Relaxed point defects in BaO (Fm-3m)

Each is one defect in a periodic cell, named by the atoms that it adds and removes. Nearby atoms may have rearranged, and its site needn't be the most stable one. Unless it was free, the lattice is the bulk crystal's, which may come from another functional.

One O vacancy (Ba27O26, charge +2), relaxed in r2SCAN+rVV10:
53
Lattice="-8.2772 0 8.2772 0 8.2772 8.2772 -8.2772 8.2772 0" pbc="T T T"
O -2.732 2.759 2.748
Ba -0.165 2.758 2.756
O -5.516 5.547 2.755
Ba -5.518 8.115 2.755
O -8.233 8.318 2.752
O -5.519 2.76 5.542
Ba -11.03 5.522 5.517
O -8.259 5.502 5.495
Ba -5.517 5.538 5.531
O -2.775 5.502 5.492
O -11.053 8.294 5.492
Ba -8.282 8.271 5.518
O -5.517 8.321 5.47
Ba -11.016 11.037 5.532
O -8.234 11.037 5.469
Ba -5.519 11.037 5.678
Ba -5.516 2.759 8.109
O -5.513 11.034 8.245
O -8.231 2.757 8.313
O -11.051 5.5 8.285
Ba -8.28 5.521 8.268
O -5.515 5.473 8.317
Ba -2.753 5.524 8.267
O -13.792 8.318 8.316
Ba -11.031 8.271 8.267
O -8.257 8.291 8.288
Ba -5.518 8.258 8.255
O -2.773 8.291 8.284
O -11.075 11.034 8.309
Ba -8.295 11.035 8.253
O -8.257 13.776 8.288
Ba -11.017 5.538 11.031
O -8.231 5.472 11.031
Ba -5.517 5.68 11.032
O -5.518 8.248 11.031
O -11.081 8.322 11.026
Ba -8.295 8.257 11.031
Ba -10.871 11.037 11.029
O -8.304 11.035 11.031
Ba -5.518 11.036 11.032
O -11.079 13.753 11.027
Ba -8.294 13.814 11.031
Ba -11.018 16.535 11.031
O -11.079 11.037 13.743
O -13.795 13.754 13.748
Ba -8.281 5.523 13.795
Ba -11.031 8.274 13.794
O -8.259 8.293 13.771
Ba -8.295 11.036 13.809
Ba -13.795 16.535 13.808
Ba -8.281 8.273 16.544
Ba -11.017 11.036 16.531
Ba -13.794 13.814 16.532

One O vacancy (Ba27O26, charge +1, atomic moments summing to 0.3 μB), relaxed in r2SCAN+rVV10:
53
Lattice="-8.2772 0 8.2772 0 8.2772 8.2772 -8.2772 8.2772 0" pbc="T T T"
Ba -0.105 2.759 2.75
O -2.746 2.758 2.756
O -5.518 5.529 2.753
Ba -5.517 8.17 2.754
O -8.256 8.295 2.751
O -5.512 2.758 5.525
Ba -11.031 5.523 5.516
O -8.266 5.51 5.502
Ba -5.516 5.527 5.523
O -2.766 5.51 5.504
O -11.042 8.284 5.504
Ba -8.278 8.277 5.514
O -5.515 8.295 5.493
Ba -2.753 8.271 5.518
Ba -11.025 11.036 5.523
O -8.255 11.036 5.491
Ba -5.513 11.036 5.619
Ba -5.521 2.759 8.166
O -8.26 2.759 8.286
O -11.045 5.508 8.28
Ba -8.281 5.523 8.266
O -5.519 5.499 8.29
Ba -2.757 5.518 8.27
O -13.795 8.295 8.29
Ba -11.034 8.276 8.27
O -8.268 8.284 8.278
Ba -5.518 8.268 8.262
O -2.767 8.285 8.28
Ba -0.003 8.271 8.267
O -11.056 11.035 8.291
Ba -8.286 11.036 8.262
O -5.521 11.036 8.259
O -8.269 13.788 8.278
Ba -11.025 5.527 11.032
O -8.257 5.498 11.028
Ba -5.518 5.625 11.031
O -11.055 8.295 11.031
Ba -8.286 8.268 11.03
O -5.516 8.266 11.031
Ba -10.929 11.035 11.035
O -8.289 11.036 11.026
Ba -5.517 11.036 11.031
O -11.055 13.776 11.031
Ba -8.286 13.804 11.03
Ba -11.025 16.545 11.032
Ba -8.277 5.518 13.791
O -8.266 8.286 13.779
O -11.051 11.036 13.773
Ba -8.285 11.036 13.798
O -13.793 13.777 13.771
Ba -13.793 16.545 13.8
Ba -11.027 11.036 16.541
Ba -13.795 13.804 16.539

One Ba vacancy (Ba26O27, charge -2), loosely relaxed in r2SCAN+rVV10:
53
Lattice="-8.2772 0 8.2772 0 8.2772 8.2772 -8.2772 8.2772 0" pbc="T T T"
Ba -8.28 5.591 2.694
Ba -10.966 8.274 2.692
Ba -5.593 8.275 2.693
Ba -8.28 10.957 2.691
O -2.767 2.762 2.76
O -5.514 5.511 2.761
O -8.277 8.271 2.986
O -5.521 2.759 5.523
Ba -11.036 5.522 5.519
O -8.28 5.492 5.499
Ba -5.523 5.516 5.516
O -2.763 5.514 5.52
O -11.065 8.275 5.497
Ba -8.283 8.278 5.539
O -5.495 8.275 5.504
Ba -11.038 11.028 5.521
Ba -5.525 11.031 5.521
O -8.282 11.063 5.497
Ba -2.693 8.272 5.581
O -8.277 2.99 8.269
O -11.06 5.492 8.276
Ba -8.281 5.546 8.278
O -5.496 5.492 8.282
Ba -2.692 5.587 8.278
O -13.565 8.277 8.28
Ba -11.01 8.278 8.276
O -8.277 8.274 8.278
Ba -5.546 8.278 8.278
O -2.993 8.271 8.274
Ba -13.863 10.961 8.278
Ba -8.283 11.002 8.276
Ba -2.694 10.961 8.28
O -11.061 11.058 8.278
O -5.501 11.057 8.282
O -8.28 13.556 8.278
Ba -5.595 13.871 8.274
Ba -11.035 5.524 11.037
Ba -5.524 5.522 11.037
Ba -8.281 8.274 11.019
O -13.79 11.039 11.041
Ba -11.035 11.029 11.035
Ba -5.528 11.029 11.038
O -11.04 13.784 11.038
O -8.274 5.489 11.056
O -11.061 8.278 11.054
O -5.492 8.274 11.062
O -8.282 11.059 11.052
O -8.279 8.282 13.574
O -11.041 11.039 13.789
O -13.791 13.788 13.796
Ba -8.278 5.596 13.859
Ba -5.591 8.271 13.857
Ba -8.278 10.961 13.856

One interstitial O atom (Ba27O28, charge -1, atomic moments summing to 0.9 μB), loosely relaxed in r2SCAN+rVV10:
55
Lattice="-8.2772 0 8.2772 0 8.2772 8.2772 -8.2772 8.2772 0" pbc="T T T"
Ba -5.505 5.492 0.044
Ba -8.272 8.275 0.003
O -2.759 2.751 2.764
Ba -8.249 5.505 2.756
O -5.468 5.463 2.752
Ba -2.747 5.488 2.752
Ba -5.511 8.243 2.756
O -8.28 8.278 2.777
Ba -5.503 0.033 5.502
O -5.464 2.744 5.461
Ba -8.246 2.755 5.509
Ba -2.745 2.75 5.497
O -8.211 5.516 5.518
Ba -5.494 5.491 5.499
O -2.736 5.473 5.477
Ba -0.024 5.492 5.503
O -5.509 8.208 5.514
Ba -2.757 8.249 5.513
O -11.01 8.29 5.531
Ba -8.277 8.27 5.522
O -8.29 11.015 5.533
Ba -10.955 5.58 5.585
Ba -5.601 10.932 5.605
Ba -5.511 2.751 8.241
O -5.511 5.515 8.209
O -13.802 8.239 8.241
O -8.247 13.802 8.246
O -8.282 2.772 8.279
O -11.015 5.533 8.292
Ba -8.278 5.516 8.272
Ba -2.753 5.51 8.251
Ba -11.061 8.33 8.328
O -8.277 8.27 8.276
Ba -5.527 8.274 8.274
O -2.775 8.279 8.279
O -11.034 11.038 8.283
O -5.527 11.015 8.293
Ba -8.326 11.051 8.332
O -13.914 10.812 10.81
O -10.817 13.911 10.825
Ba -5.604 5.602 10.929
O -8.293 5.534 11.02
O -11.029 8.278 11.036
O -5.525 8.294 11.016
Ba -16.538 11.023 11.024
O -8.277 11.035 11.039
Ba -5.498 11.023 11.021
Ba -11.025 16.529 11.025
Ba -8.327 8.332 11.052
Ba -11.174 11.163 11.166
O -12.692 12.661 12.652
O -8.245 8.243 13.802
O -10.82 10.831 13.923
O -13.912 13.937 13.949
Ba -11.024 11.021 16.549

O in place of one Ba atom (Ba26O28, charge -2), loosely relaxed in r2SCAN+rVV10:
54
Lattice="-8.2772 0 8.2772 0 8.2772 8.2772 -8.2772 8.2772 0" pbc="T T T"
O -2.736 2.742 2.749
Ba -8.25 5.591 2.661
Ba -10.934 8.262 2.684
O -5.476 5.497 2.758
O -8.223 8.26 3.02
O -5.476 2.749 5.505
Ba -11.002 5.502 5.505
O -8.253 5.482 5.489
Ba -5.511 5.511 5.516
O -2.735 5.507 5.512
O -11.025 8.264 5.471
Ba -8.263 8.264 5.534
O -5.475 8.261 5.513
Ba -11.003 11.027 5.504
O -8.256 11.045 5.488
Ba -5.515 11.013 5.515
Ba -8.25 2.656 5.599
Ba -10.931 2.676 8.267
O -8.212 3.004 8.273
O -11.024 5.459 8.269
Ba -8.276 5.525 8.266
O -5.468 5.497 8.273
O -13.536 8.262 8.277
Ba -10.999 8.263 8.26
O -8.29 8.261 8.285
Ba -5.691 8.264 8.267
O -3.249 8.265 8.271
O -1.762 8.261 8.269
Ba -13.839 10.967 8.264
Ba -8.27 11.004 8.268
O -5.468 11.025 8.27
O -11.023 11.061 8.268
O -8.214 13.522 8.275
Ba -10.936 13.849 8.268
Ba -16.526 10.935 10.941
Ba -11.004 5.503 11.025
Ba -5.516 5.516 11.019
Ba -13.838 8.264 10.967
Ba -8.277 8.262 11.009
O -5.47 8.261 11.037
O -13.753 11.026 11.034
Ba -11.005 11.025 11.025
Ba -5.514 11.009 11.017
O -11.011 13.783 11.029
O -8.253 5.478 11.058
O -11.03 8.264 11.08
O -8.255 11.045 11.058
O -8.212 8.264 13.531
O -11.014 11.02 13.79
O -13.752 13.774 13.785
Ba -13.839 16.54 13.843
Ba -10.936 8.262 13.851
Ba -16.528 13.872 13.877
Ba -13.838 13.84 16.542

O in place of one Ba atom (Ba26O28, charge -4), loosely relaxed in r2SCAN+rVV10:
54
Lattice="-8.2772 0 8.2772 0 8.2772 8.2772 -8.2772 8.2772 0" pbc="T T T"
Ba -5.556 8.28 2.724
Ba -8.274 10.998 2.724
O -2.748 2.789 2.779
O -5.491 5.528 2.783
O -8.234 8.319 2.993
O -2.901 5.378 5.374
O -5.506 2.774 5.519
Ba -11.006 5.547 5.503
O -8.271 5.511 5.493
Ba -5.512 5.527 5.51
O -11.047 8.285 5.49
Ba -8.29 8.263 5.527
O -5.549 8.285 5.522
Ba -11.023 11.039 5.512
O -8.271 11.008 5.517
Ba -5.569 0.014 5.568
Ba -8.262 2.704 5.57
Ba -5.52 11.036 5.564
Ba -2.604 8.267 5.77
Ba -8.289 13.955 5.773
O -1.251 7.039 7.298
O -8.33 8.223 8.245
Ba -10.968 2.766 8.286
O -8.23 2.985 8.308
Ba -8.272 5.537 8.261
O -5.526 5.523 8.283
Ba -13.791 5.584 8.289
O -11.006 5.551 8.274
O -13.566 8.323 8.31
Ba -11.016 8.281 8.262
Ba -5.624 8.263 8.27
Ba -8.287 10.929 8.274
Ba -13.864 10.967 8.288
O -11.031 11.025 8.278
O -5.489 11.07 8.259
Ba -11.015 13.811 8.333
O -3.253 8.618 8.484
O -7.948 13.306 8.472
Ba -2.674 8.285 10.913
Ba -8.268 13.879 10.91
O -8.26 5.512 11.01
O -11.042 8.294 11.007
Ba -8.295 8.26 10.977
Ba -5.521 11.027 10.992
Ba -5.549 5.534 11.081
Ba -10.998 5.555 11.072
O -5.502 8.264 11.074
Ba -11.022 11.006 11.08
O -13.775 11.054 11.055
O -8.286 11.054 11.073
O -11.036 13.796 11.084
O -8.108 8.445 13.407
O -11.027 11.108 13.798
O -13.724 13.809 13.805

O in place of one Ba atom (Ba26O28, charge -3, atomic moments summing to 0.9 μB), loosely relaxed in r2SCAN+rVV10:
54
Lattice="-8.2772 0 8.2772 0 8.2772 8.2772 -8.2772 8.2772 0" pbc="T T T"
O -2.749 2.764 2.763
O -5.5 5.532 2.779
O -8.216 8.336 3.008
Ba -5.533 0.022 5.538
O -5.49 2.786 5.522
Ba -11 5.532 5.471
O -8.273 5.516 5.473
Ba -5.535 5.534 5.492
O -2.798 5.473 5.486
O -11.025 8.272 5.462
Ba -8.283 8.264 5.526
O -5.492 8.287 5.502
Ba -11.01 11.025 5.494
O -8.274 11.048 5.51
Ba -8.253 2.716 5.555
Ba -5.533 11.052 5.561
Ba -2.601 8.247 5.758
Ba -8.33 14.029 5.828
O -1.177 7.337 7.962
Ba -10.953 2.728 8.281
O -8.255 2.99 8.284
O -11.02 5.494 8.267
Ba -8.281 5.536 8.266
O -5.541 5.507 8.281
Ba -2.843 5.463 8.304
Ba -13.772 5.567 8.288
O -8.33 8.231 8.253
O -13.548 8.285 8.275
Ba -11.005 8.263 8.265
Ba -5.643 8.27 8.272
O -3.212 8.432 8.284
Ba -13.904 10.926 8.281
Ba -8.3 10.945 8.274
O -11.042 11.001 8.269
O -5.477 11.037 8.283
O -8.028 13.374 8.305
Ba -2.615 8.263 10.817
Ba -8.282 13.932 10.816
O -8.278 5.531 11.035
Ba -13.829 8.286 10.995
O -11.028 8.272 11.024
Ba -8.293 8.269 10.99
O -5.472 8.28 11.039
Ba -16.541 11.015 11.007
Ba -5.518 11.042 11.002
O -13.774 11.055 11.049
O -8.281 11.069 11.049
O -11.054 13.775 11.04
Ba -10.995 5.542 11.079
Ba -5.567 5.535 11.085
Ba -11.031 11.004 11.073
O -8.162 8.366 13.471
O -11.027 11.041 13.79
O -13.78 13.816 13.8

Ba in place of one O atom (Ba28O26, charge +2, atomic moments summing to 1.1 μB), loosely relaxed in r2SCAN+rVV10:
54
Lattice="-8.2772 0 8.2772 0 8.2772 8.2772 -8.2772 8.2772 0" pbc="T T T"
Ba -8.282 8.267 0.016
O -5.505 5.474 2.745
Ba -5.503 7.961 2.734
O -2.741 2.762 2.802
Ba -0.268 2.761 2.781
Ba -8.259 5.557 2.759
Ba -11.005 8.256 2.76
O -8.263 8.271 2.775
O -5.519 2.764 5.328
Ba -11.049 5.538 5.524
O -8.277 5.463 5.528
O -2.78 5.465 5.544
Ba -5.518 5.559 5.494
O -11.059 8.336 5.541
Ba -8.278 8.264 5.519
O -5.53 8.268 5.492
Ba -2.774 8.265 5.523
Ba -11.019 11.039 5.507
O -8.268 11.038 5.509
Ba -5.535 11.04 5.765
Ba -5.585 2.76 7.768
Ba -11.009 2.763 8.245
Ba -5.523 8.26 8.234
O -5.56 11.039 8.24
O -11.074 5.491 8.319
Ba -8.281 5.533 8.295
O -5.548 5.508 8.255
O -13.824 8.293 8.251
Ba -11.076 8.306 8.315
O -8.299 8.332 8.304
O -2.798 8.312 8.318
Ba -8.269 11.038 8.251
O -8.299 13.745 8.305
Ba -11.076 13.774 8.316
O -8.214 2.762 8.38
O -11.365 11.04 8.597
Ba -13.617 11.039 10.822
Ba -11.004 5.544 11.039
Ba -5.502 5.831 11.015
Ba -8.26 8.242 11.035
O -5.509 8.318 11.017
O -8.106 11.039 11.042
Ba -5.462 11.037 10.968
O -8.263 5.53 11.053
O -11.023 8.293 11.066
Ba -10.546 11.04 11.102
O -11.019 13.787 11.068
O -11.118 11.04 13.749
Ba -8.277 5.535 13.797
O -8.279 8.336 13.803
Ba -8.273 11.038 13.784
O -13.805 13.814 13.776
Ba -13.796 16.519 13.768
Ba -13.8 13.815 16.513

Ba in place of one O atom (Ba28O26, charge +4), loosely relaxed in r2SCAN+rVV10:
54
Lattice="-8.2772 0 8.2772 0 8.2772 8.2772 -8.2772 8.2772 0" pbc="T T T"
O -3.042 2.71 2.689
O -5.569 5.259 2.705
O -7.835 8.736 2.818
Ba -0.666 2.947 2.944
Ba -5.327 7.645 2.943
O -5.598 2.705 5.22
Ba -11.016 5.531 5.533
O -8.223 5.528 5.527
Ba -5.528 5.532 5.523
O -2.809 5.478 5.478
O -11.036 8.331 5.52
Ba -8.245 8.304 5.521
O -5.479 8.274 5.505
Ba -11.005 11.023 5.538
O -8.301 11.081 5.506
Ba -5.526 11.03 5.632
Ba -5.318 2.953 7.591
O -5.463 11.087 8.102
Ba -5.503 8.243 8.244
Ba -8.297 11.05 8.249
O -11.024 5.528 8.337
Ba -8.248 5.522 8.299
O -5.473 5.49 8.296
Ba -16.503 8.329 8.323
Ba -11.026 8.303 8.302
O -8.207 8.344 8.342
O -2.671 8.347 8.346
O -11.044 11.08 8.259
Ba -10.979 13.852 8.29
O -8.199 13.871 8.352
O -7.857 2.81 8.681
O -13.729 8.734 8.702
Ba -14.431 10.436 10.378
Ba -5.614 10.943 10.928
Ba -11.022 5.531 11.023
Ba -5.505 5.653 11.044
Ba -8.3 8.244 11.044
Ba -10.909 11.032 11.023
O -11.052 13.776 11.042
Ba -8.312 13.754 11.044
Ba -11.071 16.52 11.044
O -8.255 5.493 11.08
O -5.466 8.127 11.083
O -11.043 8.28 11.076
O -8.439 11.086 11.086
Ba -10.98 8.295 13.846
O -11.083 11.042 13.752
Ba -8.317 11.045 13.755
O -13.793 13.774 13.773
Ba -16.536 13.853 13.848
Ba -13.783 16.52 13.758
O -8.211 8.344 13.88
Ba -11.073 11.047 16.506
Ba -13.78 13.755 16.512

Ba in place of one O atom (Ba28O26, charge -2), loosely relaxed in r2SCAN+rVV10:
54
Lattice="-8.2772 0 8.2772 0 8.2772 8.2772 -8.2772 8.2772 0" pbc="T T T"
O -2.809 2.763 2.742
Ba -5.515 2.763 2.753
Ba -0.226 2.757 2.768
Ba -8.274 5.525 2.756
O -5.516 5.461 2.757
Ba -5.519 8.042 2.757
O -8.348 8.212 2.753
Ba -5.516 0.002 5.515
Ba -8.278 2.762 5.52
O -5.532 2.764 5.461
Ba -2.762 2.763 5.517
O -8.277 5.527 5.514
Ba -5.517 5.521 5.513
O -2.759 5.519 5.51
O -11.035 8.283 5.51
Ba -8.249 8.303 5.486
O -5.515 8.206 5.593
O -8.356 11.04 5.592
Ba -5.528 11.036 5.735
Ba -5.504 2.76 8.047
O -8.359 2.762 8.191
O -5.519 5.592 8.197
O -13.795 8.209 8.201
O -10.954 11.037 8.197
Ba -11.032 2.762 8.27
Ba -13.791 5.522 8.275
O -11.033 5.526 8.27
Ba -8.248 5.491 8.302
Ba -16.525 8.309 8.301
Ba -11.06 8.3 8.297
O -8.274 8.282 8.273
Ba -5.515 8.278 8.276
O -2.755 8.275 8.271
Ba -8.273 11.038 8.272
O -5.502 11.037 8.323
Ba -11.061 13.776 8.296
O -8.272 13.794 8.277
Ba -11.036 5.525 11.029
O -8.347 5.584 11.032
Ba -5.512 5.76 11.033
O -10.964 8.214 11.032
Ba -8.277 8.274 11.031
O -5.519 8.34 11.031
Ba -2.76 8.276 11.029
Ba -13.797 11.041 11.027
Ba -10.808 11.039 11.023
O -8.223 11.038 11.045
O -10.961 13.864 11.033
Ba -11.064 8.31 13.761
O -8.277 8.274 13.791
Ba -16.53 13.777 13.767
Ba -11.064 13.768 13.762
O -10.95 11.038 13.876
O -13.795 13.867 13.867

Ba in place of one O atom (Ba28O26, charge +3, atomic moments summing to 0.5 μB), loosely relaxed in r2SCAN+rVV10:
54
Lattice="-8.2772 0 8.2772 0 8.2772 8.2772 -8.2772 8.2772 0" pbc="T T T"
O -2.752 2.763 2.755
Ba -0.283 2.76 2.848
O -5.511 5.517 2.754
Ba -8.289 5.55 2.759
Ba -5.515 7.984 2.838
Ba -11.003 8.26 2.76
O -8.267 8.283 2.859
O -5.543 2.766 5.007
Ba -2.713 2.761 5.448
Ba -5.517 5.565 5.443
O -5.52 8.284 5.517
O -8.294 11.038 5.536
O -8.206 5.447 5.617
Ba -11.003 5.548 5.568
O -2.827 5.456 5.612
Ba -0.038 5.553 5.574
Ba -8.311 8.245 5.571
O -11.108 8.344 5.607
Ba -2.73 8.251 5.565
Ba -5.521 11.04 5.616
Ba -5.554 2.739 7.334
O -5.523 11.033 8.062
Ba -10.981 2.761 8.232
Ba -13.793 5.558 8.238
Ba -5.516 8.248 8.234
Ba -8.29 11.038 8.241
O -11.077 5.482 8.349
O -2.805 8.312 8.346
Ba -8.234 5.472 8.355
Ba -16.519 8.321 8.353
Ba -11.079 8.325 8.352
O -8.24 8.316 8.35
Ba -11.085 13.747 8.354
O -8.241 13.753 8.353
O -7.954 2.758 8.499
O -5.521 5.143 8.533
O -13.799 8.607 8.484
O -11.447 11.035 8.542
Ba -13.747 11.072 10.226
Ba -5.487 11.044 10.816
Ba -11.003 5.546 11.037
Ba -8.291 8.254 11.035
O -5.514 8.313 11.021
O -8.229 11.039 11.026
O -8.259 5.517 11.139
Ba -5.513 5.855 11.132
O -11.041 8.301 11.127
Ba -10.684 11.039 11.116
O -11.047 13.777 11.131
Ba -5.518 8.228 13.725
Ba -8.325 11.038 13.698
O -11.067 11.04 13.795
O -13.796 13.793 13.799
O -8.207 8.35 13.892

Ba in place of one O atom (Ba28O26, charge +1, atomic moments summing to 1.6 μB), loosely relaxed in r2SCAN+rVV10:
54
Lattice="-8.2772 0 8.2772 0 8.2772 8.2772 -8.2772 8.2772 0" pbc="T T T"
O -2.808 2.763 2.743
Ba -5.514 2.766 2.754
Ba -0.315 2.76 2.761
Ba -8.291 5.537 2.757
O -5.515 5.471 2.757
Ba -5.518 7.965 2.753
O -8.281 8.274 2.757
Ba -8.295 2.762 5.534
O -5.53 2.763 5.463
O -8.264 5.507 5.503
Ba -5.519 5.537 5.53
O -2.776 5.508 5.497
O -11.054 8.294 5.496
Ba -8.272 8.285 5.508
O -5.519 8.274 5.519
Ba -11.022 11.039 5.527
O -8.293 11.039 5.531
Ba -5.523 11.039 5.83
Ba -5.511 2.76 7.957
O -8.28 2.761 8.271
Ba -13.791 5.535 8.258
O -11.046 5.508 8.285
Ba -8.264 5.511 8.284
O -5.514 5.525 8.269
Ba -2.762 5.515 8.278
Ba -16.542 8.288 8.283
O -13.792 8.271 8.264
Ba -11.04 8.285 8.278
O -8.259 8.293 8.291
Ba -5.514 8.263 8.257
O -2.769 8.293 8.285
O -11.018 11.039 8.256
Ba -8.289 11.038 8.259
O -5.505 11.037 8.324
O -8.257 13.783 8.292
Ba -11.019 5.538 11.029
O -8.28 5.524 11.035
Ba -5.516 5.842 11.033
O -11.031 8.275 11.03
Ba -8.292 8.262 11.034
O -5.518 8.336 11.031
Ba -13.799 11.026 11.026
Ba -10.716 11.039 11.026
O -8.222 11.037 11.045
O -11.03 13.802 11.03
Ba -11.021 16.54 11.029
Ba -8.271 5.516 13.786
Ba -11.045 8.29 13.778
O -8.263 8.294 13.78
O -11.031 11.04 13.795
O -13.796 13.806 13.799
Ba -11.045 13.789 13.779
Ba -13.797 16.541 13.805
Ba -11.016 11.039 16.529

Ba in place of one O atom (Ba28O26, charge -1, atomic moments summing to 0.5 μB), loosely relaxed in r2SCAN+rVV10:
54
Lattice="-8.2772 0 8.2772 0 8.2772 8.2772 -8.2772 8.2772 0" pbc="T T T"
O -2.806 2.764 2.744
Ba -5.52 2.761 2.758
Ba -0.268 2.76 2.759
Ba -8.268 5.534 2.757
O -5.514 5.461 2.756
Ba -5.519 8.037 2.755
O -8.346 8.221 2.754
Ba -8.288 2.761 5.528
O -5.527 2.764 5.471
O -8.278 5.508 5.514
Ba -5.519 5.535 5.509
O -2.755 5.505 5.514
O -11.033 8.296 5.514
Ba -8.252 8.287 5.491
Ba -11.028 11.039 5.521
O -8.31 11.039 5.546
O -5.516 8.219 5.587
Ba -5.521 11.04 5.781
Ba -5.513 2.76 8.011
O -8.301 2.762 8.249
O -5.517 5.58 8.202
O -13.794 8.219 8.203
O -10.999 11.038 8.24
Ba -11.022 2.761 8.259
Ba -13.791 5.534 8.278
O -11.033 5.508 8.273
Ba -8.251 5.505 8.298
Ba -2.78 5.515 8.294
Ba -16.529 8.294 8.296
Ba -11.058 8.285 8.295
O -8.279 8.295 8.271
Ba -5.514 8.266 8.278
O -2.756 8.293 8.272
Ba -8.281 11.039 8.264
O -5.505 11.037 8.321
O -8.276 13.781 8.272
Ba -11.04 5.535 11.029
O -8.346 5.578 11.031
Ba -5.516 5.761 11.035
O -10.965 8.222 11.032
Ba -8.27 8.265 11.034
O -5.519 8.337 11.03
Ba -2.764 8.268 11.029
Ba -13.779 11.041 11.018
Ba -10.773 11.039 11.028
O -8.234 11.037 11.041
O -10.965 13.856 11.032
Ba -11.06 8.295 13.767
O -8.278 8.292 13.791
Ba -5.519 8.267 13.786
O -11.009 11.039 13.816
Ba -16.53 13.79 13.769
Ba -11.059 13.783 13.768
O -13.793 13.858 13.864
